Relaxed structures: HfSi2 on AlAs(110)

The contact is strained to fit the semiconductor's face, in one or more orientations, and the learned potential PET-MAD chose the terminations. DFT then relaxed each cell, with the semiconductor's middle held.

A periodic cell with two interfaces (Al56As58Hf26Si42), relaxed in r2SCAN:
182
Lattice="8.0275 5.6763 0 -8.0275 5.6763 0 5.8444 0.962 41.0347" pbc="T T T"
Al -2.007 2.838 0
Al 2.007 2.838 0
As -4.014 4.257 0
As 0 4.257 0
As 4.014 4.257 0
Al -2.007 8.514 0
Al 2.007 8.514 0
As 0 9.934 0
As 2.007 1.419 2.007
Al -4.014 5.676 2.007
Al 0 5.676 2.007
Al 4.014 5.676 2.007
Al 8.028 5.676 2.007
As -2.007 7.095 2.007
As 2.007 7.095 2.007
As 6.021 7.095 2.007
Al -2.007 2.838 4.014
Al 2.007 2.838 4.014
As -4.014 4.257 4.014
As 0 4.257 4.014
As 4.014 4.257 4.014
Al -2.007 8.514 4.014
Al 2.007 8.514 4.014
As 0 9.934 4.014
As 2.007 1.419 6.021
Al -4.014 5.676 6.021
Al 0 5.676 6.021
Al 4.014 5.676 6.021
Al 8.028 5.676 6.021
As -2.007 7.095 6.021
As 2.007 7.095 6.021
As 6.021 7.095 6.021
Al -1.998 2.843 8.049
As -4.029 4.232 8.026
As 4.009 4.272 8.013
Al -2.027 8.539 7.956
Al 1.977 8.546 7.981
As -0.027 9.967 8.042
Al 2.022 2.814 8.096
As 0.021 4.233 8.053
As -2.065 6.952 9.787
As 1.989 7.112 9.935
Al 0.014 5.686 10.046
Al 4.012 5.768 9.958
Al 8.036 5.758 10.03
Al -4.096 5.587 10.073
As 2.02 1.457 10.194
As 6.027 7.196 10.171
Al -2.111 8.603 11.51
As 3.975 4.34 11.873
As -0.033 9.832 11.936
Al 2.044 8.427 11.96
As 3.914 9.98 12.209
As -0.285 4.711 12.27
Al -2.039 2.978 12.353
Al 2.186 1.939 12.691
Hf 6.01 5.816 12.81
As -2.346 7.392 13.555
Si 1.089 3.807 13.995
Si 9.016 5.816 14.039
Si 1.187 7.561 14.084
Hf 3.774 3.684 14.527
Hf -4.316 5.789 14.571
Hf 3.841 7.692 14.551
Hf -0.722 5.729 14.862
Hf 7.29 7.645 14.93
Hf -0.757 9.422 14.854
Si 1.999 5.686 15.391
Si 5.372 5.675 15.45
Si 1.92 9.507 15.421
Si 1.92 1.898 15.607
Si -2.646 3.895 15.618
Si -2.856 7.61 15.937
Si 7.422 5.698 16.736
Si -0.594 3.848 16.769
Si -0.591 7.607 16.752
Si 2.715 3.843 17.088
Si 2.753 7.629 17.085
Si 2.699 11.401 17.119
Hf 5.388 3.867 17.748
Hf 5.402 7.612 17.704
Hf -2.637 5.702 17.775
Hf 0.87 5.721 18.021
Hf 0.853 9.51 18.034
Hf 0.849 1.947 18.094
Si 3.547 1.941 18.726
Si 3.544 5.736 18.7
Si 3.553 9.486 18.694
Si 6.841 5.719 19.04
Si -1.198 3.822 19.068
Si -1.215 7.631 19.057
Si 1.016 7.615 19.945
Si 1.026 3.842 19.992
Si 9.069 5.713 19.963
Si 4.303 3.848 20.33
Si -3.725 5.735 20.32
Si 4.318 7.588 20.304
Hf -1.019 5.734 20.933
Hf 6.985 3.837 21.004
Hf 7.002 7.61 20.982
Hf 2.469 9.475 21.238
Hf 2.461 1.972 21.292
Hf 2.456 5.737 21.31
Si 5.141 1.954 21.939
Si 5.102 5.738 21.936
Si 5.157 9.505 21.905
Si 0.43 3.813 22.29
Si 8.444 5.706 22.269
Si 0.426 7.639 22.254
Si 2.686 11.383 23.088
Si -2.09 5.681 23.413
Si 2.482 7.684 23.395
Si 2.479 3.781 23.584
Si 5.863 3.799 23.633
Si 5.939 7.611 23.601
Hf 0.564 5.754 24.092
Hf 8.615 7.522 24.166
Hf 0.558 9.517 24.167
Hf 4.084 1.787 24.496
Hf 4.021 5.798 24.467
Hf 4.149 9.572 24.454
Si 6.668 5.675 24.945
Si -1.16 3.922 24.971
Si -1.253 7.594 25.041
As 10.208 5.507 25.475
Hf 1.831 3.937 26.223
Al -2.352 5.722 26.322
Al 1.847 6.79 26.656
As 3.939 8.09 26.816
As 0.109 8.525 26.763
As 3.887 2.476 27.143
Al 5.817 6.547 27.068
As 7.893 7.948 27.095
Al 9.98 6.727 27.518
As -2.19 5.248 28.819
As 1.823 5.315 28.842
Al 3.923 9.384 28.949
Al 7.846 3.834 28.975
Al -0.18 3.869 29.01
Al 3.837 3.888 29.072
As 5.86 5.239 29.1
As 9.93 5.089 29.258
Al -2.205 6.63 30.895
As -0.194 8.034 30.949
As 3.836 2.404 31.028
Al 1.827 6.649 30.953
As 3.859 8.031 30.998
As 7.888 8.083 31.004
Al 9.886 6.642 31.121
Al 5.881 6.664 31.063
Al 3.846 3.817 33.025
Al 7.848 3.768 32.988
As 1.835 5.235 32.979
As 5.866 5.212 33.03
Al 3.849 9.472 33
Al 7.851 9.497 33.011
As 5.839 10.916 32.957
As 9.854 5.187 33.067
As 3.837 2.381 35.014
Al -2.183 6.638 35.014
Al 1.831 6.638 35.014
Al 5.844 6.638 35.014
Al 9.858 6.638 35.014
As -0.176 8.057 35.014
As 3.837 8.057 35.014
As 7.851 8.057 35.014
Al 3.837 3.8 37.021
Al 7.851 3.8 37.021
As 1.831 5.219 37.021
As 5.844 5.219 37.021
As 9.858 5.219 37.021
Al 3.837 9.476 37.021
Al 7.851 9.476 37.021
As 5.844 10.896 37.021
As 3.837 2.381 39.028
Al -2.183 6.638 39.028
Al 1.831 6.638 39.028
Al 5.844 6.638 39.028
Al 9.858 6.638 39.028
As -0.176 8.057 39.028
As 3.837 8.057 39.028
As 7.851 8.057 39.028
